Relaxed structures: P42/mnm GeO2(101) on Fm-3m Na2Te(111)

2 cells of GeO2(101) on 2 of Na2Te(111), with [10-1] along [10-1]; the film is strained by +0.5% and −2.8% in the plane and +0.8% along its normal. The learned potential PET-MAD placed the film on the substrate, for up to three pairs of terminations. DFT then relaxed up to 6 Å on each side of the interface, with the rest of the substrate held and the rest of the film rigid, and the same atoms of each slab alone.

The interface (32 Ge, 20 Na, 64 O and 10 Te atoms), relaxed in r2SCAN+rVV10:
126
Lattice="5.1078 0 0 0 8.8469 0 0 0 53.76" pbc="T T F"
Na 2.556 1.477 7.254
Na 0.002 5.901 7.254
Te 0.004 2.951 8.124
Te 2.558 7.375 8.124
Na 0.007 0.006 9.224
Na 2.561 4.429 9.224
Na 5.103 2.945 11.286
Na 2.549 7.369 11.286
Te 0 0 12.335
Te 2.554 4.423 12.335
Na 2.554 1.474 13.377
Na 0 5.898 13.377
Na 0 0 15.463
Na 2.554 4.423 15.463
Te 2.554 1.474 16.505
Te 0 5.898 16.505
Na 0 2.949 17.548
Na 2.554 7.372 17.548
Na 2.554 1.474 19.633
Na 0 5.898 19.633
Te 0 2.949 20.676
Te 2.554 7.372 20.676
Na 0.006 0.01 21.727
Na 2.553 4.405 21.681
Na 0.005 2.921 23.819
Na 2.566 7.329 23.87
Te 2.559 4.367 24.698
Te 0.032 8.821 25.092
Na 0.008 5.895 25.607
Na 2.536 1.517 25.702
O 1.236 2.23 27.532
O 3.747 1.663 27.578
O 3.816 5.964 27.571
O 1.238 6.502 27.578
Ge 0.139 0.9 28.205
Ge 2.658 2.852 28.408
Ge 2.681 7.176 28.387
Ge 0.116 5.347 28.473
O 1.651 8.748 28.949
O 4.197 3.83 29.048
O 4.191 8.196 28.979
O 1.641 4.351 29.058
O 0.217 1.573 29.995
O 2.763 2.135 30.085
O 0.234 6.034 30.13
O 2.783 6.529 30.089
Ge 1.705 0.728 30.711
Ge 4.298 2.955 30.742
Ge 4.274 7.445 30.748
Ge 1.74 5.136 30.785
O 0.675 3.783 31.483
O 3.238 4.327 31.494
O 0.67 8.231 31.473
O 3.211 8.771 31.465
O 1.777 1.569 32.442
O 4.341 2.125 32.439
O 1.777 5.991 32.459
O 4.325 6.58 32.454
Ge 3.279 0.747 33.172
Ge 0.726 2.959 33.173
Ge 3.279 5.171 33.172
Ge 0.726 7.383 33.173
O 2.212 3.797 33.906
O 4.763 4.335 33.904
O 2.212 8.22 33.906
O 4.763 8.758 33.904
O 3.326 1.583 34.866
O 0.77 2.12 34.866
O 3.326 6.006 34.866
O 0.77 6.543 34.866
Ge 4.808 0.747 35.598
Ge 2.255 2.959 35.599
Ge 4.808 5.171 35.598
Ge 2.255 7.383 35.599
O 3.74 3.797 36.332
O 1.184 4.335 36.33
O 3.74 8.22 36.332
O 1.184 8.758 36.33
O 4.855 1.583 37.292
O 2.299 2.12 37.292
O 4.855 6.006 37.292
O 2.299 6.543 37.292
Ge 1.229 0.747 38.024
Ge 3.784 2.959 38.025
Ge 1.229 5.171 38.024
Ge 3.784 7.383 38.025
O 0.161 3.797 38.758
O 2.712 4.335 38.756
O 0.161 8.22 38.758
O 2.712 8.758 38.756
O 1.276 1.583 39.718
O 3.827 2.12 39.718
O 1.276 6.006 39.718
O 3.827 6.543 39.718
Ge 2.758 0.747 40.45
Ge 0.204 2.959 40.451
Ge 2.758 5.171 40.45
Ge 0.204 7.383 40.451
O 1.703 3.777 41.175
O 4.258 4.352 41.175
O 1.703 8.201 41.175
O 4.258 8.775 41.175
O 2.808 1.583 42.141
O 0.252 2.125 42.144
O 2.808 6.007 42.141
O 0.252 6.548 42.144
Ge 4.302 0.784 42.878
Ge 1.75 2.922 42.877
Ge 4.302 5.207 42.878
Ge 1.75 7.345 42.877
O 3.253 3.804 43.535
O 0.701 4.327 43.534
O 3.253 8.227 43.535
O 0.701 8.75 43.534
O 4.385 1.555 44.624
O 1.832 2.149 44.623
O 4.385 5.979 44.624
O 1.832 6.572 44.623
Ge 0.716 0.509 45.257
Ge 3.27 3.192 45.256
Ge 0.716 4.932 45.257
Ge 3.27 7.616 45.256
O 4.73 3.724 46.086
O 2.178 4.402 46.086
O 4.73 8.147 46.086
O 2.178 8.826 46.086

The strained slab of P42/mnm GeO2(101) alone (32 Ge and 64 O atoms), relaxed in r2SCAN+rVV10:
96
Lattice="5.1078 0 0 0 8.8469 0 0 0 32" pbc="T T F"
O 3.874 1.44 6.736
O 1.324 2.1 6.738
O 3.879 5.867 6.737
O 1.32 6.528 6.737
Ge 0.229 0.892 7.557
Ge 2.785 2.651 7.559
Ge 0.231 5.316 7.558
Ge 2.783 7.074 7.556
O 4.242 3.694 8.186
O 1.688 4.275 8.185
O 4.24 8.114 8.183
O 1.687 8.698 8.184
O 0.261 1.51 9.273
O 2.814 2.03 9.274
O 0.261 5.931 9.276
O 2.814 6.455 9.273
Ge 1.764 0.628 9.935
Ge 4.319 2.912 9.936
Ge 1.766 5.052 9.934
Ge 4.32 7.337 9.933
O 0.709 3.715 10.668
O 3.265 4.254 10.666
O 0.711 8.134 10.668
O 3.261 8.673 10.666
O 1.813 1.483 11.636
O 4.365 2.056 11.636
O 1.814 5.908 11.634
O 4.367 6.477 11.631
Ge 3.312 0.663 12.36
Ge 0.759 2.874 12.361
Ge 3.312 5.086 12.36
Ge 0.759 7.298 12.361
O 2.244 3.712 13.094
O 4.795 4.25 13.091
O 2.244 8.136 13.094
O 4.795 8.673 13.091
O 3.358 1.498 14.054
O 0.802 2.035 14.053
O 3.358 5.922 14.054
O 0.802 6.459 14.053
Ge 4.84 0.663 14.786
Ge 2.287 2.874 14.787
Ge 4.84 5.086 14.786
Ge 2.287 7.298 14.787
O 3.773 3.712 15.52
O 1.216 4.25 15.518
O 3.773 8.136 15.52
O 1.216 8.673 15.518
O 4.887 1.498 16.48
O 2.331 2.035 16.479
O 4.887 5.922 16.48
O 2.331 6.459 16.479
Ge 1.261 0.663 17.212
Ge 3.816 2.874 17.213
Ge 1.261 5.086 17.212
Ge 3.816 7.298 17.213
O 0.194 3.712 17.946
O 2.745 4.25 17.944
O 0.194 8.136 17.946
O 2.745 8.673 17.944
O 1.308 1.498 18.906
O 3.86 2.035 18.905
O 1.308 5.922 18.906
O 3.86 6.459 18.905
Ge 2.79 0.663 19.638
Ge 0.237 2.874 19.639
Ge 2.79 5.086 19.638
Ge 0.237 7.298 19.639
O 1.735 3.693 20.363
O 4.29 4.267 20.363
O 1.735 8.116 20.363
O 4.29 8.69 20.363
O 2.84 1.499 21.329
O 0.284 2.04 21.332
O 2.84 5.922 21.329
O 0.284 6.463 21.332
Ge 4.335 0.699 22.066
Ge 1.782 2.837 22.065
Ge 4.335 5.122 22.066
Ge 1.782 7.26 22.065
O 3.285 3.719 22.723
O 0.733 4.242 22.722
O 3.285 8.143 22.723
O 0.733 8.665 22.722
O 4.417 1.47 23.811
O 1.864 2.064 23.811
O 4.417 5.894 23.811
O 1.864 6.487 23.811
Ge 0.748 0.424 24.445
Ge 3.302 3.107 24.444
Ge 0.748 4.848 24.445
Ge 3.302 7.531 24.444
O 4.763 3.639 25.274
O 2.21 4.318 25.274
O 4.763 8.063 25.274
O 2.21 8.741 25.274
